Relaxed structures from a DFT study of CH2CHCH2 adsorbed on Mo(321)

They can include metastable forms and reference structures, such as a clean host or a free molecule. Learned potentials proposed many of the starting structures, and made any amorphous part.

A slab (C3H5Mo66), relaxed in rev-vdW-DF2 with the first 30 atoms held:
74
Lattice="9.9571 0 0 -1.9914 11.1768 0 0 0 25" pbc="T T F"
Mo 0 0 6
Mo 7.966 1.863 6
Mo 5.974 3.726 6
Mo 3.983 5.588 6
Mo 1.991 7.451 6
Mo 0 9.314 6
Mo 2.987 0.532 6.841
Mo 0.996 2.395 6.841
Mo 8.961 4.258 6.841
Mo 6.97 6.121 6.841
Mo 4.978 7.983 6.841
Mo 2.987 9.846 6.841
Mo 5.974 1.065 7.683
Mo 3.983 2.927 7.683
Mo 1.991 4.79 7.683
Mo 0 6.653 7.683
Mo 7.966 8.516 7.683
Mo 5.974 10.379 7.683
Mo 8.961 1.597 8.525
Mo 6.97 3.46 8.525
Mo 4.978 5.322 8.525
Mo 2.987 7.185 8.525
Mo 0.996 9.048 8.525
Mo -0.996 10.911 8.525
Mo 3.983 0.266 9.366
Mo 1.991 2.129 9.366
Mo 0 3.992 9.366
Mo 7.966 5.854 9.366
Mo 5.974 7.717 9.366
Mo 3.983 9.58 9.366
Mo 6.993 0.797 10.219
Mo 4.994 2.653 10.223
Mo 3.004 4.515 10.217
Mo 1.011 6.388 10.213
Mo -0.975 8.25 10.216
Mo 6.993 10.111 10.218
Mo 0.042 1.309 11.065
Mo 7.999 3.172 11.066
Mo 6.012 5.027 11.068
Mo 4.021 6.892 11.067
Mo 2.029 8.756 11.068
Mo 0.046 10.624 11.07
Mo 3.014 1.855 11.916
Mo 1 3.736 11.854
Mo -0.979 5.591 11.874
Mo 7.006 7.434 11.904
Mo 5.013 9.296 11.903
Mo 3.026 11.16 11.91
Mo 7.984 0.519 12.771
Mo 5.986 2.372 12.789
Mo 3.986 4.23 12.784
Mo 1.994 6.087 12.764
Mo 0.01 7.96 12.773
Mo 7.984 9.836 12.768
Mo 0.973 1.098 13.462
Mo 8.98 2.972 13.457
Mo 6.959 4.824 13.472
Mo 4.946 6.676 13.467
Mo 2.953 8.54 13.478
Mo 0.968 10.408 13.483
Mo 7.953 7.155 14.225
Mo 5.95 9.019 14.221
Mo 3.973 10.869 14.232
Mo 3.972 1.56 14.283
Mo 2.034 3.446 14.345
Mo 0.033 5.295 14.274
H 3.516 4.956 16.202
C 3.138 2.789 16.264
C 2.745 4.185 16.287
C 1.357 4.587 16.266
H 4.226 2.625 16.419
H 1.203 5.674 16.41
H 2.522 2.076 16.826
H 0.638 3.971 16.823

A slab (C3H5Mo66), relaxed in rev-vdW-DF2 with the first 30 atoms held:
74
Lattice="9.9571 0 0 -1.9914 11.1768 0 0 0 25" pbc="T T F"
Mo 0 0 6
Mo 7.966 1.863 6
Mo 5.974 3.726 6
Mo 3.983 5.588 6
Mo 1.991 7.451 6
Mo 0 9.314 6
Mo 2.987 0.532 6.841
Mo 0.996 2.395 6.841
Mo 8.961 4.258 6.841
Mo 6.97 6.121 6.841
Mo 4.978 7.983 6.841
Mo 2.987 9.846 6.841
Mo 5.974 1.065 7.683
Mo 3.983 2.927 7.683
Mo 1.991 4.79 7.683
Mo 0 6.653 7.683
Mo 7.966 8.516 7.683
Mo 5.974 10.379 7.683
Mo 8.961 1.597 8.525
Mo 6.97 3.46 8.525
Mo 4.978 5.322 8.525
Mo 2.987 7.185 8.525
Mo 0.996 9.048 8.525
Mo -0.996 10.911 8.525
Mo 3.983 0.266 9.366
Mo 1.991 2.129 9.366
Mo 0 3.992 9.366
Mo 7.966 5.854 9.366
Mo 5.974 7.717 9.366
Mo 3.983 9.58 9.366
Mo 6.992 0.788 10.22
Mo 4.996 2.655 10.213
Mo 3.009 4.522 10.21
Mo 1.02 6.385 10.217
Mo -0.972 8.25 10.225
Mo 6.991 10.109 10.221
Mo 0.04 1.3 11.079
Mo 8.006 3.167 11.069
Mo 6.013 5.028 11.063
Mo 4.026 6.899 11.062
Mo 2.031 8.764 11.072
Mo 0.025 10.625 11.051
Mo 2.998 1.859 11.882
Mo 1.035 3.709 11.901
Mo -0.961 5.566 11.899
Mo 7.003 7.431 11.904
Mo 5.01 9.308 11.927
Mo 2.998 11.172 11.887
Mo 7.996 0.527 12.792
Mo 6.013 2.362 12.761
Mo 4.013 4.234 12.762
Mo 2.016 6.116 12.769
Mo 0.011 7.972 12.751
Mo 7.987 9.835 12.782
Mo 0.998 1.104 13.481
Mo 8.938 2.96 13.484
Mo 6.941 4.798 13.478
Mo 4.961 6.666 13.482
Mo 2.987 8.489 13.489
Mo 1.015 10.405 13.491
Mo 1.992 3.453 14.241
Mo -0.028 5.299 14.214
Mo 7.941 7.153 14.214
Mo 5.965 9.02 14.235
Mo 3.969 1.699 14.291
Mo 3.878 10.899 14.315
C 2.214 9.558 15.471
H 1.107 9.846 15.534
H 2.291 8.475 15.725
C 4.814 0.664 16.191
H 3.702 0.906 16.254
C 3.071 10.416 16.291
H 5.387 1.326 16.851
H 3.719 9.985 17.057

A slab (C3H5Mo66), relaxed in rev-vdW-DF2 with the first 30 atoms held:
74
Lattice="9.9571 0 0 -1.9914 11.1768 0 0 0 25" pbc="T T F"
Mo 0 0 6
Mo 7.966 1.863 6
Mo 5.974 3.726 6
Mo 3.983 5.588 6
Mo 1.991 7.451 6
Mo 0 9.314 6
Mo 2.987 0.532 6.841
Mo 0.996 2.395 6.841
Mo 8.961 4.258 6.841
Mo 6.97 6.121 6.841
Mo 4.978 7.983 6.841
Mo 2.987 9.846 6.841
Mo 5.974 1.065 7.683
Mo 3.983 2.927 7.683
Mo 1.991 4.79 7.683
Mo 0 6.653 7.683
Mo 7.966 8.516 7.683
Mo 5.974 10.379 7.683
Mo 8.961 1.597 8.525
Mo 6.97 3.46 8.525
Mo 4.978 5.322 8.525
Mo 2.987 7.185 8.525
Mo 0.996 9.048 8.525
Mo -0.996 10.911 8.525
Mo 3.983 0.266 9.366
Mo 1.991 2.129 9.366
Mo 0 3.992 9.366
Mo 7.966 5.854 9.366
Mo 5.974 7.717 9.366
Mo 3.983 9.58 9.366
Mo 6.986 0.797 10.212
Mo 4.999 2.664 10.215
Mo 3.011 4.522 10.221
Mo 1.02 6.385 10.22
Mo -0.976 8.239 10.223
Mo 6.986 10.103 10.217
Mo 0.036 1.305 11.067
Mo 8.002 3.163 11.07
Mo 6.017 5.035 11.071
Mo 4.025 6.898 11.069
Mo 2.025 8.761 11.068
Mo 0.036 10.616 11.07
Mo 4.992 0.007 11.874
Mo 3.022 1.849 11.902
Mo 1.03 3.708 11.904
Mo -0.955 5.57 11.91
Mo 7.001 7.447 11.916
Mo 4.976 9.32 11.862
Mo 7.976 0.479 12.771
Mo 5.993 2.358 12.773
Mo 4.003 4.242 12.772
Mo 2.015 6.109 12.775
Mo 0.013 7.963 12.789
Mo 7.99 9.826 12.771
Mo 2.986 8.568 13.45
Mo 0.961 1.089 13.476
Mo 8.927 2.938 13.477
Mo 6.946 4.82 13.48
Mo 4.963 6.696 13.47
Mo 0.976 10.42 13.473
Mo 3.964 1.567 14.226
Mo 1.956 3.428 14.222
Mo -0.016 5.279 14.232
Mo 7.942 7.144 14.28
Mo 5.963 9 14.34
Mo 4.005 10.887 14.284
C 7.037 8.3 16.266
C 5.185 10.02 16.29
C 5.657 8.67 16.501
H 7.811 9.038 16.516
H 5.862 10.847 16.539
H 7.299 7.272 16.594
H 4.143 10.194 16.627
H 4.928 7.888 16.73

A slab (C3H5Mo66), relaxed in rev-vdW-DF2 with the first 30 atoms held:
74
Lattice="9.9571 0 0 -1.9914 11.1768 0 0 0 25" pbc="T T F"
Mo 0 0 6
Mo 7.966 1.863 6
Mo 5.974 3.726 6
Mo 3.983 5.588 6
Mo 1.991 7.451 6
Mo 0 9.314 6
Mo 2.987 0.532 6.841
Mo 0.996 2.395 6.841
Mo 8.961 4.258 6.841
Mo 6.97 6.121 6.841
Mo 4.978 7.983 6.841
Mo 2.987 9.846 6.841
Mo 5.974 1.065 7.683
Mo 3.983 2.927 7.683
Mo 1.991 4.79 7.683
Mo 0 6.653 7.683
Mo 7.966 8.516 7.683
Mo 5.974 10.379 7.683
Mo 8.961 1.597 8.525
Mo 6.97 3.46 8.525
Mo 4.978 5.322 8.525
Mo 2.987 7.185 8.525
Mo 0.996 9.048 8.525
Mo -0.996 10.911 8.525
Mo 3.983 0.266 9.366
Mo 1.991 2.129 9.366
Mo 0 3.992 9.366
Mo 7.966 5.854 9.366
Mo 5.974 7.717 9.366
Mo 3.983 9.58 9.366
Mo 6.989 0.792 10.211
Mo 4.998 2.653 10.21
Mo 2.996 4.524 10.226
Mo 1.018 6.371 10.218
Mo -0.969 8.244 10.22
Mo 6.996 10.105 10.209
Mo 0.043 1.304 11.065
Mo 8.006 3.168 11.066
Mo 6.009 5.034 11.063
Mo 4.016 6.889 11.07
Mo 2.037 8.745 11.076
Mo 0.042 10.618 11.069
Mo 3.02 1.827 11.902
Mo 1.024 3.708 11.92
Mo -0.972 5.569 11.855
Mo 7.013 7.439 11.897
Mo 5.022 9.279 11.911
Mo 3.025 11.162 11.895
Mo 4.024 4.189 12.747
Mo 8 0.516 12.752
Mo 6.004 2.382 12.763
Mo 0.014 7.962 12.751
Mo 7.988 9.844 12.776
Mo 2.017 6.12 12.871
Mo 0.983 1.074 13.494
Mo 8.939 2.937 13.481
Mo 6.958 4.808 13.469
Mo 4.948 6.607 13.501
Mo 2.983 8.597 13.512
Mo 0.965 10.403 13.49
Mo 3.962 1.561 14.245
Mo 2.04 3.418 14.234
Mo 7.915 7.194 14.229
Mo 5.979 9.046 14.218
Mo 3.967 10.911 14.218
Mo -0.083 5.3 14.27
C 2.993 6.716 14.9
C 1.972 5.676 15.321
H 4.007 6.389 15.325
H 2.756 7.684 15.445
H 2.509 4.781 15.778
C 0.776 6.102 16.085
H 0.711 7.171 16.322
H 0.51 5.447 16.926

A slab (C3H5Mo66), relaxed in rev-vdW-DF2 with the first 30 atoms held:
74
Lattice="9.9571 0 0 -1.9914 11.1768 0 0 0 25" pbc="T T F"
Mo 0 0 6
Mo 7.966 1.863 6
Mo 5.974 3.726 6
Mo 3.983 5.588 6
Mo 1.991 7.451 6
Mo 0 9.314 6
Mo 2.987 0.532 6.841
Mo 0.996 2.395 6.841
Mo 8.961 4.258 6.841
Mo 6.97 6.121 6.841
Mo 4.978 7.983 6.841
Mo 2.987 9.846 6.841
Mo 5.974 1.065 7.683
Mo 3.983 2.927 7.683
Mo 1.991 4.79 7.683
Mo 0 6.653 7.683
Mo 7.966 8.516 7.683
Mo 5.974 10.379 7.683
Mo 8.961 1.597 8.525
Mo 6.97 3.46 8.525
Mo 4.978 5.322 8.525
Mo 2.987 7.185 8.525
Mo 0.996 9.048 8.525
Mo -0.996 10.911 8.525
Mo 3.983 0.266 9.366
Mo 1.991 2.129 9.366
Mo 0 3.992 9.366
Mo 7.966 5.854 9.366
Mo 5.974 7.717 9.366
Mo 3.983 9.58 9.366
Mo 6.986 0.789 10.217
Mo 4.994 2.66 10.212
Mo 3.008 4.527 10.215
Mo 1.02 6.385 10.221
Mo -0.972 8.248 10.22
Mo 6.99 10.102 10.223
Mo 0.036 1.302 11.07
Mo 8.001 3.167 11.067
Mo 6.011 5.026 11.07
Mo 4.026 6.898 11.071
Mo 2.033 8.76 11.069
Mo 0.033 10.624 11.068
Mo 4.975 0.006 11.863
Mo 3.001 1.87 11.874
Mo 1.03 3.711 11.902
Mo -0.961 5.571 11.904
Mo 7.011 7.432 11.91
Mo 5.009 9.309 11.916
Mo 7.99 0.512 12.771
Mo 5.984 2.341 12.772
Mo 4.001 4.22 12.773
Mo 2.011 6.104 12.772
Mo 0.022 7.972 12.775
Mo 7.978 9.825 12.789
Mo 0.994 10.431 13.449
Mo 0.975 1.106 13.473
Mo 8.926 2.951 13.476
Mo 6.935 4.801 13.478
Mo 4.954 6.682 13.48
Mo 2.971 8.557 13.469
Mo 1.972 3.429 14.226
Mo -0.036 5.29 14.223
Mo 7.95 7.141 14.232
Mo 4.004 1.573 14.284
Mo 5.948 9.006 14.28
Mo 3.97 10.863 14.339
C 5.178 0.698 16.29
C 5.034 10.15 16.266
H 5.858 1.521 16.547
C 3.653 10.522 16.497
H 5.808 10.887 16.523
H 4.136 0.874 16.626
H 5.294 9.121 16.591
H 2.923 9.741 16.724
